Relaxed point defects in BiAl2S4 (P4/nnc)

Each is one defect in a periodic cell, named by the atoms that it adds and removes. Nearby atoms may have rearranged, and its site needn't be the most stable one. Unless it was free, the lattice is the bulk crystal's, which may come from another functional.

One interstitial Bi atom (Al16Bi9S32, charge +4, atomic moments summing to 0.7 μB), loosely relaxed in r2SCAN:
57
Lattice="7.6211 7.6211 0 -7.6211 7.6211 0 0 0 11.9434" pbc="T T T"
Al -3.909 7.648 -0.001
Al -0.06 3.915 0.09
Al 3.504 7.729 0.058
S -2.688 8.896 1.435
S 1.178 10.277 1.44
S 1.003 2.431 1.489
S 4.788 8.978 1.474
S -0.984 12.93 1.544
S -1.193 5.085 1.619
S -5.001 6.365 1.616
S 2.456 6.447 1.565
Bi -0.065 7.696 1.609
Al 0.001 3.778 3.024
Al -3.594 7.578 2.99
Al 3.743 7.63 2.994
Al -0.008 11.41 2.952
Bi -7.01 7.244 3.051
Bi -3.612 3.699 4.439
Bi 3.79 3.898 4.404
S -1.173 2.525 4.545
S 1.219 4.952 4.536
S -2.436 6.398 4.502
S 4.978 6.38 4.462
S -4.978 8.702 4.46
S 2.666 8.872 4.543
S -1.229 10.296 4.462
S 1.253 12.644 4.465
Al 0.012 3.779 6.041
Al -3.651 7.582 5.964
Al 3.814 7.59 6.02
Al -0.047 11.454 5.983
S 1.212 10.209 7.365
S 1.224 2.568 7.549
S -1.225 4.945 7.528
S -4.805 6.316 7.456
S 2.624 6.372 7.513
S 5.069 8.749 7.53
S -2.548 8.865 7.452
S -1.185 12.663 7.525
Bi 3.788 3.818 7.588
Bi 3.895 11.276 7.56
Al 0.043 11.312 8.93
Al 0.019 3.814 9.033
Bi -7.101 7.255 8.985
Al -3.634 7.606 8.962
Al 3.749 7.638 9.017
S -5.144 8.692 10.315
S 1.273 12.681 10.304
Bi -0.076 7.641 10.416
S 2.46 8.887 10.394
S 1.17 5.039 10.525
S -1.196 10.301 10.498
S -1.388 2.756 10.55
S -2.623 6.409 10.557
S 4.914 6.526 10.638
Bi 6.812 8.117 11.731
Al 0.029 11.572 11.925

One interstitial Bi atom (Al16Bi9S32, charge -2, atomic moments summing to 0.7 μB), loosely relaxed in r2SCAN:
57
Lattice="7.6211 7.6211 0 -7.6211 7.6211 0 0 0 11.9434" pbc="T T T"
Al 3.892 7.615 0.022
Al 0.109 11.328 0.04
Al -3.88 8 0.089
Bi -4.126 10.571 1.314
S 0.795 2.588 1.536
S -1.377 5.103 1.454
S 2.906 6.318 1.539
S -5.003 6.579 1.506
S 5.092 8.874 1.465
S 1.347 10.127 1.486
Bi 0.246 7.453 1.6
S -2.153 8.567 1.579
S -1.113 12.464 1.555
Bi 0.004 15.055 1.569
Al -0.259 3.955 3.048
Al 3.969 7.646 3.006
Al -3.901 7.979 2.964
Al 0.104 11.213 3.045
Bi 3.828 3.836 4.385
Bi -3.867 3.889 4.436
S 0.868 5.268 4.421
S -2.793 6.473 4.421
S 5.16 6.461 4.501
S 2.698 8.816 4.468
S -0.893 9.886 4.51
S 1.163 12.598 4.507
S -1.312 2.662 4.555
S -5.078 8.94 4.647
Al -0.088 3.976 5.957
Al -3.865 7.632 6.003
Al 3.891 7.61 5.959
Al 0.036 11.266 5.973
S 1.134 2.723 7.403
S 2.687 6.388 7.444
S -1.288 5.077 7.541
S -5.021 6.35 7.489
S -2.629 8.782 7.503
S 5.015 8.843 7.491
S 1.284 10.181 7.529
S -1.193 12.48 7.457
Bi -3.824 11.363 7.601
Bi 3.808 11.432 7.571
Al -0.073 3.788 8.952
Al -3.839 7.589 8.971
Al 3.82 7.6 8.959
Al 0.03 11.375 8.979
S -5.186 8.796 10.294
S -1.304 2.534 10.386
S 5.009 6.372 10.447
Bi -0.015 7.548 10.423
Bi -0.024 15.143 10.366
S 1.083 4.947 10.519
S 2.611 8.75 10.48
S -1.118 10.161 10.5
S 1.217 12.616 10.474
S -2.659 6.601 10.597
Al -0.281 3.813 11.917

One interstitial Al atom (Al17Bi8S32, charge +1), relaxed in r2SCAN:
57
Lattice="7.6211 7.6211 0 -7.6211 7.6211 0 0 0 11.9434" pbc="T T T"
Al -0.063 3.815 0.023
Al -3.804 7.552 0.027
Al 3.817 7.676 0.019
Al -3.931 11.299 0.021
Al 0.045 11.435 0.02
S 1.186 2.607 1.496
S -1.194 5.044 1.53
S -5.039 6.411 1.523
S 2.598 6.45 1.497
S -2.608 8.803 1.5
S 5.048 8.82 1.518
S 1.197 10.205 1.516
S -1.178 12.645 1.508
Bi 0.011 7.628 1.591
Bi -0.005 15.226 1.59
Al 0.007 3.838 3.027
Al -3.836 7.617 3.022
Al 3.835 7.625 3.018
Al 0.006 11.41 3.025
Bi -3.801 3.81 4.427
Bi -3.803 11.429 4.435
S -1.205 2.628 4.499
S 1.241 5.01 4.508
S -2.631 6.404 4.497
S 5.006 6.388 4.499
S 2.635 8.839 4.495
S -5.006 8.85 4.505
S -1.222 10.229 4.507
S 1.224 12.613 4.499
Al 0.013 3.813 5.994
Al -3.812 7.626 5.995
Al 3.814 7.615 5.989
Al 0.001 11.429 5.991
S 1.237 2.61 7.478
S -1.207 4.996 7.49
S -4.986 6.409 7.501
S 2.625 6.393 7.485
S 4.994 8.843 7.482
S -2.61 8.852 7.478
S 1.224 10.247 7.484
Bi -3.802 11.433 7.55
S -1.224 12.629 7.477
Bi -3.806 3.811 7.554
Al 0.006 3.784 8.961
Al -3.776 7.627 8.969
Al 3.796 7.633 8.964
Al 0.005 11.449 8.958
Bi 0.008 7.628 10.39
Bi 7.606 7.617 10.395
S -1.199 2.585 10.464
S 1.189 5.01 10.488
S -2.573 6.421 10.465
S 5.031 6.452 10.479
S -5.007 8.806 10.5
S 2.585 8.825 10.467
S -1.176 10.215 10.48
S 1.189 12.664 10.462

One interstitial Al atom (Al17Bi8S32, charge +3), loosely relaxed in r2SCAN:
57
Lattice="7.6211 7.6211 0 -7.6211 7.6211 0 0 0 11.9434" pbc="T T T"
S -1.407 5.033 1.362
S 5.083 8.736 1.425
S -2.618 8.83 1.426
S 1.142 10.158 1.447
S -1.133 12.687 1.449
S 1.23 2.861 1.522
S -4.999 6.397 1.469
S 2.651 6.402 1.53
Bi -0.189 7.694 1.498
Bi 0.037 15.076 1.513
Al 2.472 4.421 2.588
Al -0.35 3.886 2.946
Al 0.054 11.438 2.947
Al -3.796 7.603 2.967
Al 3.949 7.643 3.025
S 1.054 5.134 4.288
S -1.199 10.194 4.425
Bi 3.791 11.408 4.423
S -1.224 2.553 4.479
S -2.618 6.391 4.453
S 5.117 6.367 4.472
S 2.697 8.789 4.487
S -4.922 8.899 4.455
S 1.23 12.589 4.472
Bi -3.531 11.333 4.697
Al 0.042 3.764 5.921
Al -3.795 7.614 5.956
Al 3.921 7.582 5.976
Al 0.057 11.375 5.971
S 1.367 2.682 7.402
S -1.171 4.967 7.388
S 2.735 6.283 7.424
S -4.98 6.382 7.425
S 1.265 10.19 7.444
S -1.202 12.576 7.432
Bi -3.762 3.794 7.546
S 5.042 8.825 7.481
S -2.61 8.862 7.457
Bi -3.679 11.42 7.958
Al 0.056 3.805 8.891
Al -3.809 7.6 8.916
Al 3.834 7.587 8.93
Al 0.07 11.409 8.92
Bi -7.544 7.575 10.309
Bi -0.03 7.648 10.288
S -1.094 2.56 10.404
S 1.185 5.1 10.4
S 5.079 6.324 10.372
S -2.569 6.412 10.386
S -5.019 8.806 10.424
S -1.214 10.255 10.396
S 1.262 12.626 10.408
S 2.626 8.722 10.47
Al -0.076 3.938 11.845
Al 3.932 7.536 11.855
Al -3.808 7.563 11.879
Al 0.038 11.426 11.869

One interstitial Al atom (Al17Bi8S32, charge +2, atomic moments summing to 0.6 μB), loosely relaxed in r2SCAN:
57
Lattice="7.6211 7.6211 0 -7.6211 7.6211 0 0 0 11.9434" pbc="T T T"
S -1.416 5.063 1.379
S 5.071 8.737 1.447
S -2.629 8.827 1.436
S 1.227 10.156 1.431
S 1.161 2.842 1.489
S -5.006 6.391 1.473
S 2.592 6.439 1.505
Bi -0.174 7.705 1.511
S -1.083 12.654 1.487
Bi 0.027 15.076 1.546
Al 2.522 4.38 2.526
Al -0.34 3.894 2.944
Al -3.796 7.589 2.971
Al 3.9 7.642 3.022
Al 0.152 11.409 2.963
S 1.077 5.1 4.275
S -0.99 10.091 4.425
S -1.232 2.559 4.473
S -2.602 6.386 4.453
S 5.057 6.372 4.466
S 2.674 8.814 4.486
S -4.92 8.872 4.458
Bi 3.803 11.416 4.452
S 1.268 12.631 4.483
Bi -3.408 11.247 4.602
Al 0.043 3.771 5.909
Al -3.773 7.607 5.969
Al 3.869 7.581 5.981
Al 0.104 11.386 5.982
S 1.288 2.638 7.414
S -1.167 4.991 7.374
S -4.974 6.376 7.431
S -1.181 12.571 7.419
Bi -3.753 3.8 7.535
S 2.654 6.357 7.45
S -2.605 8.844 7.468
S 5.031 8.817 7.469
S 1.298 10.208 7.479
Bi -3.788 11.437 7.818
Al 0.023 3.807 8.892
Al -3.81 7.609 8.923
Al 3.825 7.595 8.938
Al 0.052 11.426 8.924
Bi -7.577 7.577 10.32
Bi -0.029 7.667 10.294
S -1.154 2.573 10.398
S 1.148 5.092 10.406
S -2.572 6.418 10.397
S 5.068 6.352 10.397
S -5.039 8.787 10.438
S -1.174 10.25 10.429
S 1.257 12.653 10.409
S 2.619 8.752 10.469
Al -0.128 3.944 11.84
Al -3.816 7.565 11.886
Al 3.911 7.565 11.864
Al 0.084 11.42 11.883

One interstitial S atom (Al16Bi8S33, charge +2), loosely relaxed in r2SCAN:
57
Lattice="7.6211 7.6211 0 -7.6211 7.6211 0 0 0 11.9434" pbc="T T T"
Al -3.894 7.514 0.034
Al -0.084 11.553 0.019
Al -0.026 3.825 0.088
Al 3.73 7.782 0.086
S 1.039 10.21 1.434
S 1.223 2.596 1.541
S 2.553 6.462 1.543
S -2.644 8.792 1.46
S -1.294 12.696 1.53
Bi -0.056 0.069 1.621
S -1.187 5.006 1.617
S -5.122 6.44 1.59
Bi -0.079 7.593 1.622
S 4.956 8.902 1.623
Al -3.83 7.623 3.017
Al -0.038 11.448 2.983
Al 0.025 3.775 3.08
Al 3.75 7.645 3.061
Bi 3.807 3.844 3.485
Bi 3.855 11.379 4.427
S 1.253 12.586 4.432
S 1.427 4.85 4.524
S 4.844 6.234 4.489
S -2.633 6.39 4.473
S -4.824 9.029 4.514
S -1.396 10.393 4.483
S -1.147 2.577 4.574
S 2.582 8.812 4.58
Al -0.021 11.53 5.949
Al -3.711 7.65 6
Al 0.153 3.685 6.062
Al 3.71 7.51 6.057
S -4.975 6.403 7.411
S 1.206 10.32 7.431
S -1.187 12.774 7.45
Bi -3.755 3.802 7.522
S -1.123 4.944 7.457
S 4.925 8.8 7.477
S 1.35 2.575 7.631
S 2.655 6.266 7.625
S -2.513 8.745 7.57
Bi -3.602 11.333 7.603
Al 0.11 11.631 8.873
Al 0.035 3.793 9.01
Al -3.839 7.534 8.994
Al 3.746 7.671 9.039
S -3.166 11.19 10.168
S -1.282 10.348 10.3
Bi -0.062 0.092 10.426
Bi -0.051 7.406 10.418
S -1.204 2.646 10.517
S 1.194 5.049 10.545
S -2.656 6.311 10.509
S -5.107 8.662 10.49
S 2.429 8.828 10.492
S 1.173 12.705 10.514
S 5.023 6.674 10.59

One interstitial S atom (Al16Bi8S33, charge +4), loosely relaxed in r2SCAN:
57
Lattice="7.6211 7.6211 0 -7.6211 7.6211 0 0 0 11.9434" pbc="T T T"
S -1.06 5.011 1.429
S 2.48 6.51 1.412
Bi 0.144 7.677 1.436
S 5.04 8.741 1.423
S 1.263 10.218 1.446
S -1.159 12.606 1.409
S -5.037 6.383 1.466
Bi -0.148 15.021 1.489
S 1.429 2.7 1.566
S -3.044 9.133 1.586
S -4.169 10.89 1.712
Al 3.799 7.616 2.947
Al 0.03 11.388 2.962
Al 0.036 3.978 3.07
Al -4.068 7.57 3.101
S 4.974 6.225 4.311
Bi -3.798 3.797 4.418
S -1.305 10.181 4.353
S -1.123 2.708 4.485
S 1.357 5.097 4.476
S -2.686 6.483 4.465
S 2.71 8.798 4.497
S 1.184 12.552 4.49
S -5.179 8.855 4.559
Bi -3.843 11.331 4.712
Al 3.952 7.514 5.902
Al -0.08 11.317 5.92
Al 0.091 3.912 5.985
Al -3.863 7.668 6.012
S 2.767 6.229 7.423
S 5.081 8.783 7.392
S 1.208 10.212 7.403
S -1.389 12.487 7.428
S 1.443 2.771 7.457
S -1.196 5.001 7.48
S -4.931 6.374 7.503
S -2.753 9.044 7.482
Bi 3.841 11.394 7.509
Bi 3.811 3.907 8.509
Al 0.052 3.818 8.927
Al 3.855 7.627 8.868
Al 0.015 11.409 8.878
Al -3.797 7.656 8.961
Bi 0.059 7.709 10.226
S 2.63 8.854 10.33
S 1.211 12.663 10.343
Bi -0.04 15.187 10.301
S 1.344 5.075 10.35
S 4.982 6.359 10.397
S -5.127 8.859 10.403
S -1.166 10.209 10.433
S -1.047 2.613 10.491
S -2.561 6.586 10.535
Al 3.786 7.65 11.838
Al 0.162 3.92 11.852
Al -3.991 7.648 11.887
Al 0.113 11.425 11.859

One interstitial S atom (Al16Bi8S33, charge -2), loosely relaxed in r2SCAN:
57
Lattice="7.6211 7.6211 0 -7.6211 7.6211 0 0 0 11.9434" pbc="T T T"
Al 3.881 7.537 0.007
Al -3.687 7.562 0.02
Al 0.033 11.329 0.035
S -2.135 8.533 1.306
S 0.77 2.484 1.399
S 5.022 8.846 1.435
S -1.369 5.026 1.508
S 2.852 6.255 1.506
Bi 0.134 7.382 1.516
S 1.223 10.127 1.526
S -1.154 12.552 1.492
S -4.999 6.727 1.635
Bi -0.037 15.16 1.58
S -3.986 10.459 2.124
Al -3.87 8.309 2.938
Al -0.157 3.776 2.972
Al 3.886 7.63 2.965
Al -0.022 11.312 3.005
Bi 3.719 3.855 4.43
Bi -3.839 4.02 4.358
S 1.079 5.029 4.401
S -2.75 6.627 4.395
S 2.678 8.87 4.437
S -1.326 2.65 4.529
S 5.121 6.504 4.472
S -1.217 10.184 4.543
S 1.158 12.605 4.472
S -5.159 8.942 4.752
Al 3.855 7.648 5.932
Al -0.021 3.829 5.957
Al -3.851 7.677 6.024
Al -0.018 11.4 5.991
S -1.237 5.053 7.436
S 2.684 6.406 7.44
S 4.997 8.878 7.449
S 1.162 2.655 7.489
Bi -3.81 3.864 7.514
S -5.014 6.393 7.509
S 1.268 10.248 7.463
S -1.2 12.58 7.515
S -2.608 8.805 7.55
Bi -3.804 11.382 7.723
Al -0.097 3.793 8.936
Al 3.852 7.614 8.931
Al -3.792 7.579 9.003
Al 0.046 11.411 8.974
S -1.364 2.537 10.33
S -2.586 6.308 10.425
S 5.11 6.427 10.404
Bi 0.056 7.499 10.354
Bi -7.566 7.575 10.389
S -1.087 10.135 10.436
S 1.061 4.914 10.514
S 2.605 8.703 10.473
S -4.959 8.767 10.519
S 1.205 12.63 10.506
Al -0.332 3.755 11.902

One interstitial S atom (Al16Bi8S33, charge +3, atomic moments summing to 0.7 μB), loosely relaxed in r2SCAN:
57
Lattice="7.6211 7.6211 0 -7.6211 7.6211 0 0 0 11.9434" pbc="T T T"
Al -0.06 3.815 0.099
Al -3.824 7.548 0.051
Al 3.774 7.635 0.087
Al -0.08 11.587 0.07
S 1.034 10.207 1.437
S 1.219 2.608 1.54
S -2.588 8.804 1.487
S -1.212 5.007 1.619
S 2.586 6.371 1.558
S -5.08 6.459 1.569
Bi -0.052 7.567 1.639
S 4.984 8.825 1.574
S -1.286 12.721 1.568
Bi -0.013 0.07 1.68
Al -3.809 7.633 3.029
Al -0.039 11.434 3.005
Al 0.012 3.782 3.082
Al 3.769 7.619 3.052
Bi 3.786 3.854 3.472
Bi 3.839 11.389 4.42
S 1.242 12.59 4.445
S 1.409 4.859 4.53
S 4.845 6.218 4.501
S -2.632 6.396 4.494
S 2.582 8.806 4.543
S -4.838 9.033 4.509
S -1.416 10.39 4.492
S -1.165 2.571 4.56
Al 0.124 3.684 6.048
Al 3.704 7.52 6.033
Al -3.716 7.673 6.002
Al -0.048 11.531 5.951
S -4.961 6.421 7.433
S -1.238 12.792 7.437
Bi -3.786 3.801 7.53
S -1.158 4.931 7.454
S 4.928 8.79 7.464
S 1.158 10.322 7.455
Bi -3.684 11.372 7.488
S 1.339 2.575 7.622
S 2.625 6.266 7.6
S -2.522 8.812 7.567
Al 0.076 11.674 8.854
Al -0.003 3.778 8.995
Al -3.787 7.549 8.978
Al 3.766 7.634 8.999
S -3.271 11.292 10.211
S -1.395 10.475 10.333
Bi 0.004 7.405 10.438
Bi 0.008 0.103 10.46
S -1.205 2.605 10.519
S 1.154 5.043 10.536
S -2.624 6.338 10.507
S 5.076 6.528 10.514
S 2.519 8.75 10.519
S -5.012 8.765 10.486
S 1.182 12.674 10.516

One interstitial S atom (Al16Bi8S33, charge -1, atomic moments summing to 0.7 μB), loosely relaxed in r2SCAN:
57
Lattice="7.6211 7.6211 0 -7.6211 7.6211 0 0 0 11.9434" pbc="T T T"
Al 3.848 7.571 0.011
Al 0.015 11.384 0.034
S -2.24 8.413 1.138
S 0.955 2.546 1.46
S -1.287 5.034 1.493
S 2.762 6.305 1.514
Bi 0.165 7.449 1.541
S 5.007 8.845 1.461
S -1.154 12.642 1.493
S -5.051 6.625 1.615
S 1.158 10.168 1.552
Bi -0.028 15.21 1.569
S -3.583 10.271 2.112
Al -3.862 8.144 2.927
Al -0.118 3.791 2.983
Al 3.865 7.631 2.988
Al -0.064 11.387 3.031
Bi -3.847 3.974 4.347
S 1.122 5.026 4.435
S -2.73 6.64 4.378
S -1.305 2.651 4.517
Bi 3.696 3.798 4.501
S 5.028 6.423 4.491
S 2.682 8.891 4.46
S 1.168 12.632 4.488
S -1.246 10.256 4.584
S -5.218 8.918 4.667
Al -0.02 3.822 5.967
Al 3.831 7.641 5.962
Al -3.897 7.684 5.976
Al -0.009 11.448 6.018
S -1.227 5.044 7.438
S 1.191 2.659 7.491
Bi -3.812 3.869 7.519
S -5.045 6.387 7.45
S 2.647 6.409 7.466
S -2.667 8.83 7.507
S 4.987 8.869 7.469
S 1.26 10.265 7.474
S -1.209 12.616 7.54
Bi -3.807 11.417 7.76
Al -0.065 3.815 8.946
Al -3.824 7.554 8.95
Al 3.823 7.624 8.953
Al 0.046 11.427 8.989
S -2.621 6.23 10.328
S -1.271 2.555 10.392
S 5.062 6.432 10.431
Bi 0.047 7.534 10.393
S -1.112 10.169 10.448
Bi 0.025 15.215 10.387
S 1.13 4.966 10.482
S -4.997 8.719 10.488
S 2.574 8.743 10.481
S 1.211 12.646 10.507
Al -0.171 3.78 11.927
Al -3.796 7.384 11.867

Bi in place of one Al atom (Al15Bi9S32, charge +2), loosely relaxed in r2SCAN:
56
Lattice="7.6211 7.6211 0 -7.6211 7.6211 0 0 0 11.9434" pbc="T T T"
Al -0.149 11.384 0.042
S -2.55 8.36 1.339
S 1.196 2.559 1.404
S 4.837 8.933 1.408
S -1.098 5.111 1.483
S 2.323 6.593 1.478
S 0.919 10.001 1.515
S -1.279 12.641 1.529
Bi 7.388 7.701 1.566
S -5.455 6.356 1.907
Bi -0.393 7.541 2.729
Al 0.014 3.709 2.924
Al 3.684 7.698 2.913
Al -3.988 7.636 2.973
Al -0.039 11.437 2.991
Bi 3.806 3.9 4.331
S -1.21 2.506 4.374
S 1.195 4.954 4.403
S -2.581 6.489 4.377
S 4.931 6.483 4.37
S -1.258 10.173 4.439
Bi 3.765 11.363 4.351
S -4.995 8.946 4.471
S 2.562 8.911 4.482
S 1.206 12.504 4.543
Al 0.035 3.645 5.884
Al 3.803 7.656 5.937
Al -3.723 7.762 5.917
Al 0.001 11.298 6.011
S -1.192 4.925 7.238
S -2.562 9.056 7.332
S -4.811 6.461 7.398
S 2.553 6.454 7.374
S 4.996 8.84 7.446
S 1.287 2.632 7.474
Bi -3.737 3.825 7.484
Bi 3.806 3.928 7.466
S 1.262 10.18 7.489
S -1.168 12.59 7.458
Al -3.589 7.743 8.817
Al 0.027 3.929 8.865
Al 3.732 7.63 8.888
Al 0.035 11.371 8.945
S -1.898 6.578 9.781
S 2.453 8.854 10.344
S -1.11 2.694 10.408
S 1.242 5.167 10.374
Bi 7.534 7.647 10.359
S -1.199 10.129 10.413
S 4.933 6.515 10.456
S 1.1 12.627 10.541
S -4.881 8.398 10.558
Bi 0.059 7.735 10.98
Bi -3.815 6.37 11.801
Al 0.137 3.89 11.866
Al 3.642 7.688 11.909

Bi in place of one Al atom (Al15Bi9S32, charge -2), loosely relaxed in r2SCAN:
56
Lattice="7.6211 7.6211 0 -7.6211 7.6211 0 0 0 11.9434" pbc="T T T"
Al -0.066 11.546 0.083
S 1.27 2.661 1.393
S 2.59 6.535 1.418
S -1.114 5.074 1.486
S 4.952 8.958 1.508
S 1.169 10.316 1.544
S -1.206 12.743 1.61
Bi 0.041 0.11 1.659
Bi 0.024 7.826 1.708
S -5.319 6.453 1.841
S -2.591 8.995 1.79
Al 0.07 3.803 2.926
Al 3.796 7.672 2.943
Al -3.939 7.723 3.025
Al -0.022 11.49 3.074
Bi 3.776 11.453 4.306
S -1.159 2.568 4.352
S 1.291 4.95 4.442
S -2.719 6.415 4.44
S 4.992 6.423 4.43
Bi -3.755 11.399 4.419
S 2.609 8.827 4.498
S -5.071 8.939 4.565
S -1.188 10.242 4.574
S 1.221 12.572 4.594
Al 0.085 3.668 5.87
Al -3.894 7.597 5.946
Al 3.836 7.606 5.957
Al 0.012 11.399 6.084
S -1.202 4.896 7.206
S -5.22 6.361 7.269
S 5.053 8.842 7.396
S 1.252 2.634 7.511
S 2.727 6.381 7.497
S -2.667 8.703 7.47
Bi 3.807 11.415 7.495
S -1.224 12.63 7.518
S 1.163 10.206 7.591
Bi -3.799 11.386 7.579
Al -3.882 7.298 8.807
Al -0.065 3.918 8.896
Al 3.89 7.693 8.979
Al -0.025 11.466 9.048
S -2.912 5.507 9.674
S -1.098 2.586 10.425
S 1.05 5.207 10.369
Bi -7.501 7.658 10.425
S 2.773 9.002 10.378
S 5.102 6.516 10.492
S -4.77 8.539 10.45
S 1.18 12.672 10.531
Bi -0.383 7.832 10.581
S -1.347 10.415 10.558
Bi -3.101 6.982 11.848
Al 0.04 3.892 11.871
Al 3.827 7.788 11.899

Bi in place of one Al atom (Al15Bi9S32, charge -4), loosely relaxed in r2SCAN:
56
Lattice="7.6211 7.6211 0 -7.6211 7.6211 0 0 0 11.9434" pbc="T T T"
Al 0.156 3.618 0
Al 3.688 7.548 0.047
Al -3.949 7.864 0.062
S -5.236 6.381 1.111
S -2.763 9.308 1.248
S -1.189 4.624 1.419
S 2.537 6.269 1.447
S -1.171 12.684 1.399
S 1.37 2.462 1.509
S 4.875 8.747 1.524
S 1.188 10.245 1.487
Bi 0.036 15.16 1.507
Bi -0.854 7.616 1.831
Al 0.034 11.495 2.919
Al 0.065 3.636 2.961
Al 3.617 7.496 2.971
Bi -3.358 6.534 3.306
Bi 3.903 11.269 4.252
S 1.197 4.931 4.436
S 2.217 8.467 4.424
S -1.232 10.407 4.435
Bi -3.862 11.37 4.42
S 1.281 12.658 4.398
S -1.13 2.486 4.51
S 4.985 6.513 4.49
S -4.85 9.019 4.707
S -1.554 7.099 5.132
Al 3.618 7.609 5.896
Al 0.019 11.545 5.887
Al 0.035 3.764 5.961
Al -3.383 7.937 5.993
S -4.755 6.56 7.306
S 1.245 10.316 7.331
Bi -3.768 3.954 7.35
S 4.819 8.853 7.406
S -1.179 12.693 7.436
S 1.291 2.63 7.471
S -1.168 4.903 7.509
S 2.475 6.447 7.486
Bi 3.796 3.964 7.571
S -2.573 9.134 7.737
Al 0.026 11.409 8.866
Al 0.05 3.737 8.982
Al -3.84 7.748 8.974
Al 3.672 7.679 8.954
S 1.211 12.636 10.326
Bi -0.063 15.176 10.313
S -1.134 2.489 10.439
S 4.937 6.466 10.398
S -5.191 8.891 10.371
S -1.105 10.239 10.418
S 1.185 4.976 10.471
S -2.736 6.553 10.522
S 2.493 8.79 10.505
Bi -0.179 7.582 10.577
Al 0.096 11.438 11.913

Bi in place of one Al atom (Al15Bi9S32, charge +3, atomic moments summing to 0.7 μB), loosely relaxed in r2SCAN:
56
Lattice="7.6211 7.6211 0 -7.6211 7.6211 0 0 0 11.9434" pbc="T T T"
Al -0.141 11.404 0.022
Bi 7.432 7.714 1.153
S 1.168 2.556 1.426
S 2.43 6.555 1.431
S -2.656 8.482 1.396
S 4.921 8.928 1.446
S -1.105 5.153 1.472
S 0.933 10.037 1.502
S -1.272 12.696 1.493
S -5.568 6.441 1.925
Al -0.039 3.737 2.933
Al 3.723 7.643 2.905
Bi -0.601 7.69 2.864
Al -4.111 7.728 3.007
Al -0.037 11.471 2.96
Bi 3.728 3.917 4.349
S -1.225 2.505 4.385
S 1.159 4.958 4.433
S 4.955 6.44 4.385
S -2.672 6.527 4.354
S -1.262 10.157 4.388
Bi 3.75 11.292 4.368
S 2.581 8.858 4.474
S -5.105 8.963 4.548
S 1.202 12.485 4.546
Al -0.003 3.64 5.909
Al 3.838 7.628 5.944
Al -3.79 7.776 5.945
Al 0.017 11.251 5.996
S -1.221 4.929 7.278
S -2.559 9.017 7.338
S -4.824 6.439 7.436
S 2.592 6.442 7.403
S 5.039 8.828 7.442
S -1.169 12.539 7.444
S 1.251 2.617 7.502
Bi -3.756 3.783 7.474
Bi 3.797 3.9 7.491
S 1.255 10.129 7.483
Al -3.561 7.706 8.839
Al 0.022 3.94 8.887
Al 3.786 7.624 8.895
Al 0.036 11.324 8.939
S -1.924 6.556 9.906
Bi -7.586 7.643 9.935
S -1.062 2.642 10.419
S 1.254 5.173 10.38
S 5.057 6.537 10.43
S 2.524 8.842 10.371
S -1.146 10.077 10.43
S 1.098 12.659 10.49
S -4.896 8.399 10.555
Bi 0.178 7.708 11.157
Al 0.132 3.914 11.883
Bi -3.768 6.443 11.866
Al 3.745 7.662 11.92

Bi in place of one Al atom (Al15Bi9S32, charge +1, atomic moments summing to 0.7 μB), loosely relaxed in r2SCAN:
56
Lattice="7.6211 7.6211 0 -7.6211 7.6211 0 0 0 11.9434" pbc="T T T"
Al -0.073 11.425 0.051
S 1.156 2.56 1.44
S -1.194 5.027 1.398
S -2.684 8.546 1.409
S 2.576 6.447 1.471
Bi 7.438 7.695 1.537
S 4.932 8.905 1.471
S 1.122 10.21 1.535
S -1.261 12.645 1.535
Bi 0.011 7.605 1.591
S -5.429 6.329 2.027
Al -0.036 3.782 2.928
Al 3.762 7.666 2.98
Al -0.051 11.444 3.039
Al -3.901 7.645 3.084
S -1.256 2.588 4.4
Bi 3.81 3.878 4.404
S 1.189 4.98 4.405
Bi 3.754 11.446 4.393
S -2.656 6.416 4.495
S 4.981 6.458 4.455
S -5.021 8.942 4.514
S 2.574 8.87 4.479
S -1.28 10.219 4.492
S 1.167 12.562 4.584
Al 0.017 3.727 5.879
Al -3.831 7.672 5.957
Al 3.791 7.662 5.957
Al -0.055 11.347 6.035
S -1.203 4.944 7.33
S 1.242 2.601 7.423
S -5.009 6.42 7.42
S -2.64 8.941 7.402
S 5.009 8.868 7.436
Bi -3.791 3.826 7.524
Bi 3.775 3.879 7.513
S 2.603 6.459 7.459
S 1.219 10.21 7.515
S -1.226 12.602 7.508
Al -3.757 7.643 8.832
Al 0.011 3.825 8.875
Al 3.82 7.667 8.936
Al -0.002 11.404 8.986
S -2.229 6.328 9.889
Bi 7.567 7.607 10.33
S -1.161 2.59 10.38
S 1.221 5.026 10.379
S 5.008 6.448 10.444
Bi 0.146 7.695 10.368
S 2.65 8.903 10.445
S -4.979 8.548 10.502
S -1.195 10.182 10.473
S 1.154 12.65 10.518
Al 0.032 3.805 11.863
Bi -3.829 6.692 11.929
Al 3.792 7.647 11.93
